Relaxed structures from a DFT study of Pd(acac)2 adsorbed on bare Cu(111)

They can include metastable forms and reference structures, such as a clean host or a free molecule. Learned potentials proposed many of the starting structures, and made any amorphous part.

A slab (C10Cu108H14O4Pd), relaxed in r2SCAN+rVV10 with the first 54 atoms held:
137
Lattice="13.0813 0 0 -6.5407 11.3288 0 0 0 30" pbc="T T F"
Cu 2.907 0 5
Cu 7.267 0 5
Cu 11.628 0 5
Cu 0.727 1.259 5
Cu 5.087 1.259 5
Cu 9.448 1.259 5
Cu -1.454 2.518 5
Cu 2.907 2.518 5
Cu 7.267 2.518 5
Cu 0.727 3.776 5
Cu 5.087 3.776 5
Cu 9.448 3.776 5
Cu -1.454 5.035 5
Cu 2.907 5.035 5
Cu 7.267 5.035 5
Cu -3.634 6.294 5
Cu 0.727 6.294 5
Cu 5.087 6.294 5
Cu -1.454 7.553 5
Cu 2.907 7.553 5
Cu 7.267 7.553 5
Cu -3.634 8.811 5
Cu 0.727 8.811 5
Cu 5.087 8.811 5
Cu -5.814 10.07 5
Cu -1.454 10.07 5
Cu 2.907 10.07 5
Cu 1.454 0 7.056
Cu 5.814 0 7.056
Cu 10.174 0 7.056
Cu -0.727 1.259 7.056
Cu 3.634 1.259 7.056
Cu 7.994 1.259 7.056
Cu 1.454 2.518 7.056
Cu 5.814 2.518 7.056
Cu 10.174 2.518 7.056
Cu -0.727 3.776 7.056
Cu 3.634 3.776 7.056
Cu 7.994 3.776 7.056
Cu -2.907 5.035 7.056
Cu 1.454 5.035 7.056
Cu 5.814 5.035 7.056
Cu -0.727 6.294 7.056
Cu 3.634 6.294 7.056
Cu 7.994 6.294 7.056
Cu -2.907 7.553 7.056
Cu 1.454 7.553 7.056
Cu 5.814 7.553 7.056
Cu -5.087 8.811 7.056
Cu -0.727 8.811 7.056
Cu 3.634 8.811 7.056
Cu -2.907 10.07 7.056
Cu 1.454 10.07 7.056
Cu 5.814 10.07 7.056
Cu 2.174 1.243 9.126
Cu 6.538 1.244 9.089
Cu 10.895 1.246 9.103
Cu -0.007 2.505 9.109
Cu 4.351 2.506 9.1
Cu 8.715 2.502 9.09
Cu 2.172 3.765 9.108
Cu 6.536 3.763 9.095
Cu 10.899 3.767 9.115
Cu -0.012 5.017 9.115
Cu 4.355 5.023 9.098
Cu 8.712 5.026 9.093
Cu -2.186 6.278 9.107
Cu 2.176 6.282 9.091
Cu 6.532 6.279 9.097
Cu -0.01 7.544 9.091
Cu 4.354 7.537 9.095
Cu 8.712 7.541 9.092
Cu -2.188 8.8 9.093
Cu 2.172 8.798 9.097
Cu 6.531 8.794 9.089
Cu -4.363 10.061 9.105
Cu -0.008 10.059 9.095
Cu 4.352 10.055 9.097
Cu -2.193 11.314 9.105
Cu 2.173 11.312 9.096
Cu 6.532 11.322 9.104
Cu 5.089 1.238 11.111
Cu 9.428 1.234 11.13
Cu 2.906 2.51 11.148
Cu 7.256 2.497 11.129
Cu 11.608 2.489 11.146
Cu 5.085 3.765 11.13
Cu 9.422 3.759 11.113
Cu 2.905 5.031 11.137
Cu 7.254 5.018 11.14
Cu 0.722 6.288 11.104
Cu 5.079 6.278 11.144
Cu 9.427 6.278 11.136
Cu -1.465 7.544 11.132
Cu 2.901 7.539 11.134
Cu 7.255 7.53 11.133
Cu -3.641 8.78 11.131
Cu 0.718 8.797 11.135
Cu 5.073 8.787 11.133
Cu -1.456 10.044 11.137
Cu 2.894 10.048 11.143
Cu 7.251 10.039 11.104
Cu 0.717 11.307 11.138
Cu 5.066 11.297 11.137
Cu 0.708 1.242 11.155
Cu 0.722 3.75 11.154
Cu -1.472 5.03 11.184
Cu -3.636 11.295 11.185
H 5.211 2.415 13.841
H 9.343 2.679 13.823
Pd 0.738 2.539 13.858
H 1.36 6.972 13.877
H 6.67 9.427 13.851
O 0.486 0.567 14.009
O 2.727 2.458 13.974
O -1.25 2.618 13.984
O 0.992 4.508 14.021
C 2.822 0.073 14.101
H 5.405 0.654 14.053
C 3.37 1.364 14.11
C -1.892 3.713 14.116
H 9.158 4.436 14.08
C -1.344 5.004 14.105
C 0.023 5.326 14.14
H -0.342 7.451 14.106
H -4.711 8.955 14.112
C -5.084 11.078 14.131
H -2.038 5.826 14.22
H -3.023 10.581 14.219
C 4.838 1.532 14.362
C 9.72 3.547 14.366
C 0.432 6.744 14.404
C -5.493 9.66 14.393
H 4.986 1.687 15.436
H 9.573 3.365 15.435
H 0.62 6.854 15.477
H 7.381 9.554 15.463

A slab (C10Cu108H14O4Pd), relaxed in r2SCAN+rVV10 with the first 54 atoms held:
137
Lattice="13.0813 0 0 -6.5407 11.3288 0 0 0 30" pbc="T T F"
Cu 2.907 0 5
Cu 7.267 0 5
Cu 11.628 0 5
Cu 0.727 1.259 5
Cu 5.087 1.259 5
Cu 9.448 1.259 5
Cu -1.454 2.518 5
Cu 2.907 2.518 5
Cu 7.267 2.518 5
Cu 0.727 3.776 5
Cu 5.087 3.776 5
Cu 9.448 3.776 5
Cu -1.454 5.035 5
Cu 2.907 5.035 5
Cu 7.267 5.035 5
Cu -3.634 6.294 5
Cu 0.727 6.294 5
Cu 5.087 6.294 5
Cu -1.454 7.553 5
Cu 2.907 7.553 5
Cu 7.267 7.553 5
Cu -3.634 8.811 5
Cu 0.727 8.811 5
Cu 5.087 8.811 5
Cu -5.814 10.07 5
Cu -1.454 10.07 5
Cu 2.907 10.07 5
Cu 1.454 0 7.056
Cu 5.814 0 7.056
Cu 10.174 0 7.056
Cu -0.727 1.259 7.056
Cu 3.634 1.259 7.056
Cu 7.994 1.259 7.056
Cu 1.454 2.518 7.056
Cu 5.814 2.518 7.056
Cu 10.174 2.518 7.056
Cu -0.727 3.776 7.056
Cu 3.634 3.776 7.056
Cu 7.994 3.776 7.056
Cu -2.907 5.035 7.056
Cu 1.454 5.035 7.056
Cu 5.814 5.035 7.056
Cu -0.727 6.294 7.056
Cu 3.634 6.294 7.056
Cu 7.994 6.294 7.056
Cu -2.907 7.553 7.056
Cu 1.454 7.553 7.056
Cu 5.814 7.553 7.056
Cu -5.087 8.811 7.056
Cu -0.727 8.811 7.056
Cu 3.634 8.811 7.056
Cu -2.907 10.07 7.056
Cu 1.454 10.07 7.056
Cu 5.814 10.07 7.056
Cu 2.172 1.244 9.099
Cu 6.535 1.243 9.12
Cu 10.893 1.244 9.104
Cu -0.004 2.503 9.098
Cu 4.354 2.501 9.099
Cu 8.713 2.501 9.104
Cu 2.172 3.762 9.097
Cu 6.534 3.766 9.095
Cu 10.898 3.761 9.091
Cu -0.008 5.019 9.096
Cu 4.35 5.027 9.09
Cu 8.711 5.023 9.092
Cu -2.191 6.276 9.09
Cu 2.17 6.279 9.092
Cu 6.534 6.284 9.096
Cu -0.007 7.537 9.095
Cu 4.357 7.542 9.091
Cu 8.714 7.54 9.096
Cu -2.187 8.801 9.099
Cu 2.173 8.803 9.104
Cu 6.537 8.799 9.098
Cu -4.368 10.058 9.098
Cu -0.006 10.061 9.119
Cu 4.352 10.059 9.104
Cu -2.186 11.315 9.109
Cu 2.169 11.316 9.119
Cu 6.535 11.316 9.1
Cu 0.715 1.24 11.142
Cu 2.889 2.499 11.132
Cu 7.257 2.523 11.137
Cu 11.623 2.501 11.132
Cu 0.715 3.756 11.144
Cu 5.067 3.768 11.111
Cu 9.446 3.772 11.112
Cu -1.462 5.016 11.134
Cu 2.892 5.014 11.134
Cu 7.258 5.029 11.136
Cu 0.715 6.263 11.136
Cu 5.079 6.274 11.133
Cu 9.435 6.276 11.135
Cu -1.473 7.522 11.113
Cu 2.904 7.519 11.112
Cu 7.257 7.534 11.144
Cu -3.65 8.791 11.134
Cu 0.717 8.768 11.134
Cu 5.082 8.789 11.13
Cu 7.257 10.05 11.142
Cu -3.651 11.308 11.142
Cu 5.082 11.31 11.142
Cu 5.069 1.242 11.15
Cu 9.445 1.245 11.153
Cu -1.472 10.046 11.151
Cu 2.904 10.047 11.152
Cu 0.717 11.31 11.185
H 3.943 2.886 13.949
H 10.629 2.965 13.937
H -2.514 8.292 13.91
H 4.155 8.394 13.924
Pd 0.778 11.307 13.945
H 4.921 4.378 14.024
O 5.832 1.295 14.066
O 8.777 1.328 14.055
H 9.622 4.434 14.059
H -1.502 6.837 14.122
H 3.18 6.904 14.059
O -0.677 9.955 14.07
O 2.267 9.99 14.05
C 6.039 2.546 14.2
C 8.545 2.574 14.199
C 7.285 3.187 14.211
C 0.818 8.098 14.228
C -0.442 8.71 14.215
C 2.063 8.74 14.202
H 7.273 4.264 14.318
H 0.833 7.022 14.343
C 4.802 3.367 14.417
C 9.765 3.417 14.425
C -1.662 7.867 14.441
C 3.304 7.926 14.421
H 4.613 3.434 15.494
H 9.964 3.458 15.501
H -1.894 7.872 15.511
H 3.513 7.893 15.495

A slab (C10Cu108H14O4Pd), relaxed in r2SCAN+rVV10 with the first 54 atoms held:
137
Lattice="13.0813 0 0 -6.5407 11.3288 0 0 0 30" pbc="T T F"
Cu 2.907 0 5
Cu 7.267 0 5
Cu 11.628 0 5
Cu 0.727 1.259 5
Cu 5.087 1.259 5
Cu 9.448 1.259 5
Cu -1.454 2.518 5
Cu 2.907 2.518 5
Cu 7.267 2.518 5
Cu 0.727 3.776 5
Cu 5.087 3.776 5
Cu 9.448 3.776 5
Cu -1.454 5.035 5
Cu 2.907 5.035 5
Cu 7.267 5.035 5
Cu -3.634 6.294 5
Cu 0.727 6.294 5
Cu 5.087 6.294 5
Cu -1.454 7.553 5
Cu 2.907 7.553 5
Cu 7.267 7.553 5
Cu -3.634 8.811 5
Cu 0.727 8.811 5
Cu 5.087 8.811 5
Cu -5.814 10.07 5
Cu -1.454 10.07 5
Cu 2.907 10.07 5
Cu 1.454 0 7.056
Cu 5.814 0 7.056
Cu 10.174 0 7.056
Cu -0.727 1.259 7.056
Cu 3.634 1.259 7.056
Cu 7.994 1.259 7.056
Cu 1.454 2.518 7.056
Cu 5.814 2.518 7.056
Cu 10.174 2.518 7.056
Cu -0.727 3.776 7.056
Cu 3.634 3.776 7.056
Cu 7.994 3.776 7.056
Cu -2.907 5.035 7.056
Cu 1.454 5.035 7.056
Cu 5.814 5.035 7.056
Cu -0.727 6.294 7.056
Cu 3.634 6.294 7.056
Cu 7.994 6.294 7.056
Cu -2.907 7.553 7.056
Cu 1.454 7.553 7.056
Cu 5.814 7.553 7.056
Cu -5.087 8.811 7.056
Cu -0.727 8.811 7.056
Cu 3.634 8.811 7.056
Cu -2.907 10.07 7.056
Cu 1.454 10.07 7.056
Cu 5.814 10.07 7.056
Cu 2.17 1.246 9.12
Cu 6.539 1.246 9.091
Cu 10.897 1.244 9.104
Cu -0.006 2.502 9.121
Cu 4.35 2.506 9.099
Cu 8.714 2.507 9.093
Cu 2.172 3.763 9.11
Cu 6.532 3.764 9.096
Cu 10.891 3.763 9.096
Cu -0.005 5.021 9.099
Cu 4.352 5.024 9.098
Cu 8.71 5.023 9.096
Cu -2.191 6.286 9.09
Cu 2.175 6.281 9.098
Cu 6.53 6.279 9.098
Cu -0.006 7.539 9.096
Cu 4.353 7.539 9.1
Cu 8.709 7.537 9.091
Cu -2.186 8.8 9.093
Cu 2.172 8.795 9.098
Cu 6.532 8.8 9.103
Cu -4.371 10.059 9.104
Cu -0.005 10.055 9.097
Cu 4.356 10.056 9.102
Cu -2.186 11.314 9.095
Cu 2.173 11.311 9.091
Cu 6.537 11.32 9.118
Cu 5.09 1.241 11.111
Cu 9.421 1.237 11.113
Cu 7.256 2.5 11.134
Cu 11.594 2.509 11.14
Cu 5.08 3.763 11.131
Cu 9.424 3.762 11.136
Cu -1.471 5.029 11.11
Cu 2.9 5.023 11.143
Cu 7.254 5.016 11.145
Cu 0.719 6.281 11.133
Cu 5.076 6.275 11.143
Cu 9.433 6.272 11.133
Cu -1.462 7.534 11.133
Cu 2.896 7.534 11.143
Cu 7.255 7.527 11.133
Cu -3.639 8.777 11.113
Cu 0.717 8.791 11.145
Cu 5.074 8.787 11.142
Cu -1.454 10.043 11.136
Cu 2.892 10.046 11.13
Cu -3.623 11.297 11.137
Cu 0.715 11.306 11.134
Cu 5.07 11.304 11.147
Cu 0.716 1.24 11.187
Cu 2.902 2.505 11.151
Cu 0.716 3.767 11.153
Cu 7.258 10.042 11.15
H 4.917 2.814 13.94
H -0.288 5.602 13.913
H -4.755 8.247 13.902
H 3.099 11.041 13.945
H 5.756 1.242 14.042
Pd 0.739 1.259 13.952
H 8.806 1.287 14.045
O 11.949 0.595 14.075
O 2.611 1.926 14.06
O 0.261 3.188 14.064
H -2.058 5.427 14.06
H -2.99 8.429 14.095
O -5.322 10.661 14.077
C 3.609 1.143 14.196
C 10.952 1.379 14.199
C 10.992 2.78 14.195
C -0.943 3.587 14.192
C -4.116 10.263 14.204
C -2.971 11.071 14.206
H 10.042 3.291 14.293
H -2.021 10.562 14.307
C 9.638 0.691 14.423
C 4.921 1.835 14.42
C -1.092 5.063 14.414
C -3.966 8.787 14.425
H 9.502 0.546 15.499
H 5.057 1.982 15.496
H -1.016 5.261 15.488
H -4.069 8.586 15.496

A slab (C10Cu108H14O4Pd), relaxed in r2SCAN+rVV10 with the first 54 atoms held:
137
Lattice="13.0813 0 0 -6.5407 11.3288 0 0 0 30" pbc="T T F"
Cu 2.907 0 5
Cu 7.267 0 5
Cu 11.628 0 5
Cu 0.727 1.259 5
Cu 5.087 1.259 5
Cu 9.448 1.259 5
Cu -1.454 2.518 5
Cu 2.907 2.518 5
Cu 7.267 2.518 5
Cu 0.727 3.776 5
Cu 5.087 3.776 5
Cu 9.448 3.776 5
Cu -1.454 5.035 5
Cu 2.907 5.035 5
Cu 7.267 5.035 5
Cu -3.634 6.294 5
Cu 0.727 6.294 5
Cu 5.087 6.294 5
Cu -1.454 7.553 5
Cu 2.907 7.553 5
Cu 7.267 7.553 5
Cu -3.634 8.811 5
Cu 0.727 8.811 5
Cu 5.087 8.811 5
Cu -5.814 10.07 5
Cu -1.454 10.07 5
Cu 2.907 10.07 5
Cu 1.454 0 7.056
Cu 5.814 0 7.056
Cu 10.174 0 7.056
Cu -0.727 1.259 7.056
Cu 3.634 1.259 7.056
Cu 7.994 1.259 7.056
Cu 1.454 2.518 7.056
Cu 5.814 2.518 7.056
Cu 10.174 2.518 7.056
Cu -0.727 3.776 7.056
Cu 3.634 3.776 7.056
Cu 7.994 3.776 7.056
Cu -2.907 5.035 7.056
Cu 1.454 5.035 7.056
Cu 5.814 5.035 7.056
Cu -0.727 6.294 7.056
Cu 3.634 6.294 7.056
Cu 7.994 6.294 7.056
Cu -2.907 7.553 7.056
Cu 1.454 7.553 7.056
Cu 5.814 7.553 7.056
Cu -5.087 8.811 7.056
Cu -0.727 8.811 7.056
Cu 3.634 8.811 7.056
Cu -2.907 10.07 7.056
Cu 1.454 10.07 7.056
Cu 5.814 10.07 7.056
Cu 2.173 1.25 9.086
Cu 6.535 1.242 9.086
Cu 10.91 1.264 9.126
Cu -0.025 2.507 9.13
Cu 4.357 2.505 9.094
Cu 8.72 2.522 9.113
Cu 10.894 3.745 9.148
Cu 2.18 3.761 9.089
Cu 6.531 3.765 9.092
Cu -0.004 5.019 9.089
Cu 4.357 5.022 9.095
Cu 8.713 5.02 9.096
Cu -2.188 6.28 9.102
Cu 2.178 6.28 9.093
Cu 6.536 6.284 9.088
Cu -0.022 7.532 9.116
Cu 4.355 7.541 9.095
Cu 8.716 7.558 9.123
Cu 2.177 8.794 9.088
Cu 6.53 8.806 9.089
Cu -4.357 10.04 9.131
Cu -0.007 10.049 9.081
Cu 4.351 10.061 9.088
Cu -2.191 11.316 9.085
Cu 2.174 11.312 9.079
Cu 6.538 11.32 9.089
Cu -2.209 8.777 9.159
Cu 2.907 0.007 11.121
Cu 0.743 1.221 11.125
Cu 5.08 1.245 11.133
Cu 9.426 1.222 11.085
Cu 2.909 2.499 11.134
Cu 7.232 2.496 11.113
Cu 0.759 3.753 11.113
Cu 5.071 3.755 11.141
Cu -1.396 5.005 11.108
Cu 2.914 5.013 11.136
Cu 7.214 5.027 11.125
Cu 0.766 6.266 11.133
Cu 5.063 6.278 11.137
Cu 9.388 6.294 11.101
Cu 2.903 7.538 11.139
Cu 7.215 7.544 11.109
Cu 0.738 8.799 11.113
Cu 5.062 8.793 11.135
Cu 2.896 10.048 11.131
Cu -1.449 10.078 11.089
Cu 7.23 10.062 11.127
Cu 0.719 11.31 11.118
Cu 5.077 11.286 11.121
Cu 9.404 3.788 11.184
Cu -1.43 7.499 11.191
Cu -1.42 2.467 11.326
Cu -3.686 8.828 11.332
Pd -2.551 5.65 13.236
O 9.604 3.839 13.399
O -1.626 7.459 13.409
C 11.599 2.511 13.585
C -3.624 8.785 13.588
C 10.2 2.732 13.664
C -2.225 8.564 13.673
H 11.889 1.482 13.779
H 8.299 1.74 13.759
H -0.325 9.557 13.774
H -3.914 9.813 13.786
H 9.705 0.65 13.938
H 1.086 2.02 13.907
H 6.889 9.272 13.909
H -1.732 10.647 13.948
C -0.511 3.479 14.081
C 8.486 7.815 14.082
C 9.306 1.639 14.166
C -1.333 9.658 14.178
H 1.606 3.688 14.28
O -0.739 4.675 14.298
O 8.711 6.617 14.291
H 6.37 7.608 14.299
C 0.842 2.931 14.458
C 7.135 8.366 14.465
H 9.246 1.742 15.255
H -1.276 9.556 15.268
H 0.835 2.702 15.528
H 7.151 8.603 15.534

The free adsorbate (C10H14O4Pd), relaxed in r2SCAN+rVV10:
29
C10H14O4Pd
Pd 0 0 0.024
C 0.301 -4.229 -0.011
C 0.72 -2.786 -0.001
O -0.252 -1.966 0.017
C 2.082 -2.465 -0.01
C 2.626 -1.176 0.003
C 4.119 -1.005 -0.003
O 1.981 -0.081 0.022
H -0.302 -4.432 0.876
H -0.336 -4.411 -0.878
H 1.151 -4.905 -0.035
H 2.779 -3.29 -0.026
H 4.644 -1.957 -0.026
H 4.419 -0.445 0.885
H 4.408 -0.407 -0.869
C -4.119 1.004 -0.002
C -2.626 1.176 0.005
O -1.98 0.081 0.021
C -2.082 2.465 -0.003
C -0.72 2.786 0.007
C -0.301 4.229 0.002
O 0.252 1.966 0.024
H -4.644 1.956 -0.023
H -4.407 0.409 -0.87
H -4.419 0.442 0.884
H -2.779 3.29 -0.018
H -1.152 4.906 -0.021
H 0.337 4.415 -0.863
H 0.299 4.43 0.891

A slab (C10Cu108H14O4Pd), relaxed in rev-vdW-DF2 with the first 54 atoms held:
137
Lattice="13.2553 0 0 -6.6277 11.4794 0 0 0 30.399" pbc="T T F"
Cu 2.946 0 5.066
Cu 7.364 0 5.066
Cu 11.783 0 5.066
Cu 0.737 1.276 5.066
Cu 5.155 1.276 5.066
Cu 9.574 1.276 5.066
Cu -1.473 2.551 5.066
Cu 2.946 2.551 5.066
Cu 7.364 2.551 5.066
Cu 0.737 3.826 5.066
Cu 5.155 3.826 5.066
Cu 9.574 3.826 5.066
Cu -1.473 5.102 5.066
Cu 2.946 5.102 5.066
Cu 7.364 5.102 5.066
Cu -3.682 6.378 5.066
Cu 0.737 6.378 5.066
Cu 5.155 6.378 5.066
Cu -1.473 7.654 5.066
Cu 2.946 7.654 5.066
Cu 7.364 7.654 5.066
Cu -3.682 8.928 5.066
Cu 0.737 8.928 5.066
Cu 5.155 8.928 5.066
Cu -5.891 10.204 5.066
Cu -1.473 10.204 5.066
Cu 2.946 10.204 5.066
Cu 1.473 0 7.15
Cu 5.891 0 7.15
Cu 10.309 0 7.15
Cu -0.737 1.276 7.15
Cu 3.682 1.276 7.15
Cu 8.1 1.276 7.15
Cu 1.473 2.551 7.15
Cu 5.891 2.551 7.15
Cu 10.309 2.551 7.15
Cu -0.737 3.826 7.15
Cu 3.682 3.826 7.15
Cu 8.1 3.826 7.15
Cu -2.946 5.102 7.15
Cu 1.473 5.102 7.15
Cu 5.891 5.102 7.15
Cu -0.737 6.378 7.15
Cu 3.682 6.378 7.15
Cu 8.1 6.378 7.15
Cu -2.946 7.654 7.15
Cu 1.473 7.654 7.15
Cu 5.891 7.654 7.15
Cu -5.155 8.928 7.15
Cu -0.737 8.928 7.15
Cu 3.682 8.928 7.15
Cu -2.946 10.204 7.15
Cu 1.473 10.204 7.15
Cu 5.891 10.204 7.15
Cu 2.199 1.256 9.24
Cu 6.622 1.257 9.21
Cu 11.037 1.258 9.222
Cu -0.008 2.534 9.23
Cu 4.406 2.536 9.218
Cu 8.828 2.531 9.21
Cu 2.197 3.81 9.229
Cu 6.62 3.809 9.216
Cu 11.041 3.811 9.227
Cu -0.012 5.077 9.231
Cu 4.409 5.085 9.218
Cu 8.826 5.088 9.213
Cu -2.218 6.359 9.223
Cu 2.203 6.36 9.211
Cu 6.616 6.359 9.217
Cu -0.012 7.639 9.211
Cu 4.409 7.634 9.216
Cu 8.826 7.636 9.214
Cu -2.22 8.912 9.214
Cu 2.199 8.911 9.217
Cu 6.615 8.907 9.209
Cu -4.424 10.188 9.22
Cu -0.01 10.188 9.215
Cu 4.408 10.185 9.218
Cu -2.223 11.459 9.22
Cu 2.2 11.459 9.216
Cu 6.618 11.47 9.224
Cu 5.149 1.246 11.259
Cu 9.551 1.245 11.282
Cu 0.718 1.254 11.314
Cu 2.939 2.531 11.295
Cu 7.349 2.523 11.281
Cu 11.76 2.518 11.291
Cu 0.726 3.791 11.313
Cu 5.147 3.804 11.281
Cu 9.548 3.802 11.262
Cu -1.493 5.086 11.315
Cu 2.937 5.086 11.289
Cu 7.348 5.077 11.29
Cu 0.725 6.36 11.253
Cu 5.142 6.353 11.293
Cu 9.552 6.353 11.288
Cu -1.489 7.633 11.285
Cu 2.933 7.63 11.285
Cu 7.348 7.624 11.283
Cu -3.694 8.893 11.284
Cu 0.722 8.905 11.284
Cu 5.138 8.899 11.285
Cu -1.483 10.172 11.289
Cu 2.929 10.175 11.292
Cu 7.346 10.169 11.253
Cu -3.689 11.44 11.316
Cu 5.133 11.444 11.289
Cu 0.722 11.451 11.289
H 5.262 2.355 14.033
Pd 0.765 2.561 14.121
H 9.528 2.756 14.059
H 1.393 7.022 14.067
H 6.753 9.585 14.08
O 2.762 2.463 14.234
O -1.231 2.66 14.243
O 0.492 0.583 14.263
O 1.04 4.539 14.27
C 2.832 0.07 14.421
H 5.429 0.603 14.394
C 3.396 1.357 14.398
C -1.864 3.765 14.407
H 9.358 4.516 14.382
C -1.299 5.053 14.433
C 0.073 5.366 14.427
H -0.294 7.503 14.45
H -4.805 9.098 14.408
C -5.168 11.235 14.416
C 4.873 1.52 14.633
C 9.913 3.605 14.642
H -1.989 5.885 14.568
H -3.105 10.717 14.554
C 0.507 6.786 14.674
C -5.599 9.813 14.663
H 5.035 1.766 15.696
H 9.749 3.383 15.71
H 0.792 6.888 15.734
H 7.405 9.702 15.731

A slab (C10Cu108H14O4Pd), relaxed in vdW-DF2 with the first 54 atoms held:
137
Lattice="13.7917 0 0 -6.8958 11.9439 0 0 0 31.629" pbc="T T F"
Cu 3.065 0 5.271
Cu 7.662 0 5.271
Cu 12.259 0 5.271
Cu 0.766 1.327 5.271
Cu 5.363 1.327 5.271
Cu 9.961 1.327 5.271
Cu -1.533 2.655 5.271
Cu 3.065 2.655 5.271
Cu 7.662 2.655 5.271
Cu 0.767 3.981 5.271
Cu 5.363 3.981 5.271
Cu 9.961 3.981 5.271
Cu -1.533 5.308 5.271
Cu 3.065 5.308 5.271
Cu 7.662 5.308 5.271
Cu -3.831 6.636 5.271
Cu 0.766 6.636 5.271
Cu 5.363 6.636 5.271
Cu -1.533 7.963 5.271
Cu 3.065 7.963 5.271
Cu 7.662 7.963 5.271
Cu -3.831 9.289 5.271
Cu 0.767 9.289 5.271
Cu 5.363 9.289 5.271
Cu -6.13 10.617 5.271
Cu -1.533 10.617 5.271
Cu 3.065 10.617 5.271
Cu 1.533 0 7.439
Cu 6.13 0 7.439
Cu 10.726 0 7.439
Cu -0.766 1.327 7.439
Cu 3.831 1.327 7.439
Cu 8.428 1.327 7.439
Cu 1.533 2.655 7.439
Cu 6.13 2.655 7.439
Cu 10.726 2.655 7.439
Cu -0.766 3.981 7.439
Cu 3.831 3.981 7.439
Cu 8.428 3.981 7.439
Cu -3.065 5.308 7.439
Cu 1.533 5.308 7.439
Cu 6.13 5.308 7.439
Cu -0.767 6.636 7.439
Cu 3.831 6.636 7.439
Cu 8.428 6.636 7.439
Cu -3.065 7.963 7.439
Cu 1.533 7.963 7.439
Cu 6.13 7.963 7.439
Cu -5.363 9.289 7.439
Cu -0.767 9.289 7.439
Cu 3.831 9.289 7.439
Cu -3.065 10.617 7.439
Cu 1.533 10.617 7.439
Cu 6.13 10.617 7.439
Cu 2.274 1.301 9.604
Cu 6.884 1.299 9.584
Cu 11.479 1.297 9.588
Cu -0.012 2.617 9.604
Cu 4.58 2.626 9.588
Cu 9.177 2.629 9.584
Cu 2.285 3.952 9.591
Cu 6.878 3.953 9.59
Cu 11.476 3.954 9.582
Cu -0.016 5.278 9.585
Cu 4.581 5.279 9.59
Cu 9.177 5.282 9.588
Cu -2.316 6.609 9.585
Cu 2.284 6.606 9.589
Cu 6.877 6.604 9.588
Cu -0.016 7.933 9.589
Cu 4.58 7.933 9.591
Cu 9.177 7.932 9.585
Cu -2.313 9.26 9.584
Cu 2.282 9.258 9.59
Cu 6.876 9.262 9.589
Cu -4.617 10.587 9.585
Cu -0.014 10.586 9.586
Cu 4.582 10.588 9.592
Cu -2.313 11.915 9.582
Cu 2.282 11.911 9.582
Cu 6.882 11.922 9.607
Cu 5.346 1.285 11.731
Cu 9.926 1.283 11.724
Cu 12.224 2.621 11.734
Cu 0.747 3.939 11.738
Cu 9.931 3.942 11.746
Cu -1.56 5.271 11.734
Cu 0.742 6.593 11.745
Cu 7.637 7.914 11.738
Cu -3.849 9.242 11.733
Cu -1.551 10.569 11.741
Cu 3.036 10.571 11.748
Cu 7.633 10.566 11.744
Cu -3.847 11.893 11.721
Cu 0.741 11.898 11.747
Cu 0.741 1.275 11.825
Cu 3.047 2.611 11.755
Cu 7.637 2.612 11.751
Cu 5.342 3.938 11.753
Cu 3.042 5.266 11.754
Cu 7.638 5.265 11.755
Cu 5.34 6.591 11.753
Cu 9.938 6.593 11.752
Cu -1.556 7.918 11.754
Cu 3.039 7.917 11.754
Cu 0.74 9.244 11.756
Cu 5.335 9.243 11.753
Cu 5.33 11.9 11.754
H 9.953 0.631 14.597
H 5.292 1.335 14.666
H 7.881 8.353 14.71
H 0.505 5.513 14.781
Pd 0.734 0.964 15.012
O 12.487 0.741 15.082
O 2.774 1.18 15.104
O 0.64 3.012 15.108
O -6.068 10.858 15.068
C 11.681 1.734 15.245
H -1.217 5.694 15.202
H -4.218 8.169 15.233
C -4.966 10.211 15.243
C 3.577 0.183 15.259
C -1.763 3.098 15.307
C -0.467 3.653 15.259
C -3.671 10.763 15.318
H -1.191 11.674 15.318
C 5.035 0.583 15.415
C 10.223 1.328 15.394
H 9.555 2.188 15.366
H 11.213 3.797 15.428
C -0.297 5.155 15.428
C 8.644 8.71 15.403
H -2.858 10.062 15.446
H 10.096 0.803 16.345
H 5.176 1.039 16.4
H 8.293 8.503 16.418
H -0.01 5.364 16.463

The free adsorbate (C10H14O4Pd), relaxed in rev-vdW-DF2:
29
C10H14O4Pd
Pd 0 0.001 0
C 3.088 0.949 2.777
C 2.414 0.398 1.546
O 1.153 0.613 1.505
C 3.179 -0.278 0.582
C 2.7 -0.846 -0.61
C 3.661 -1.542 -1.54
O 1.488 -0.843 -1.021
H 4.165 0.749 2.784
H 2.919 2.034 2.831
H 2.63 0.506 3.673
H 4.245 -0.372 0.777
H 4.688 -1.526 -1.161
H 3.628 -1.059 -2.527
H 3.341 -2.585 -1.681
C -3.661 1.54 1.541
C -2.7 0.846 0.609
O -1.487 0.845 1.021
C -3.178 0.279 -0.582
C -2.414 -0.396 -1.547
C -3.088 -0.948 -2.777
O -1.152 -0.612 -1.505
H -3.63 1.053 2.526
H -3.341 2.582 1.686
H -4.688 1.526 1.161
H -4.245 0.372 -0.778
H -4.164 -0.746 -2.785
H -2.921 -2.034 -2.829
H -2.628 -0.508 -3.674

The free adsorbate (C10H14O4Pd), relaxed in vdW-DF2:
29
C10H14O4Pd
Pd 0 0.001 0
C 3.163 0.949 2.802
C 2.472 0.397 1.564
O 1.205 0.62 1.534
C 3.232 -0.283 0.592
C 2.76 -0.854 -0.606
C 3.738 -1.555 -1.537
O 1.545 -0.859 -1.032
H 4.233 0.75 2.798
H 2.994 2.026 2.86
H 2.716 0.502 3.693
H 4.29 -0.378 0.787
H 4.757 -1.531 -1.156
H 3.707 -1.079 -2.519
H 3.427 -2.594 -1.671
C -3.738 1.554 1.538
C -2.76 0.855 0.606
O -1.545 0.86 1.031
C -3.232 0.284 -0.592
C -2.472 -0.396 -1.564
C -3.162 -0.948 -2.803
O -1.204 -0.619 -1.535
H -3.709 1.073 2.518
H -3.427 2.591 1.676
H -4.757 1.531 1.155
H -4.29 0.378 -0.787
H -4.232 -0.747 -2.799
H -2.997 -2.026 -2.858
H -2.714 -0.505 -3.694
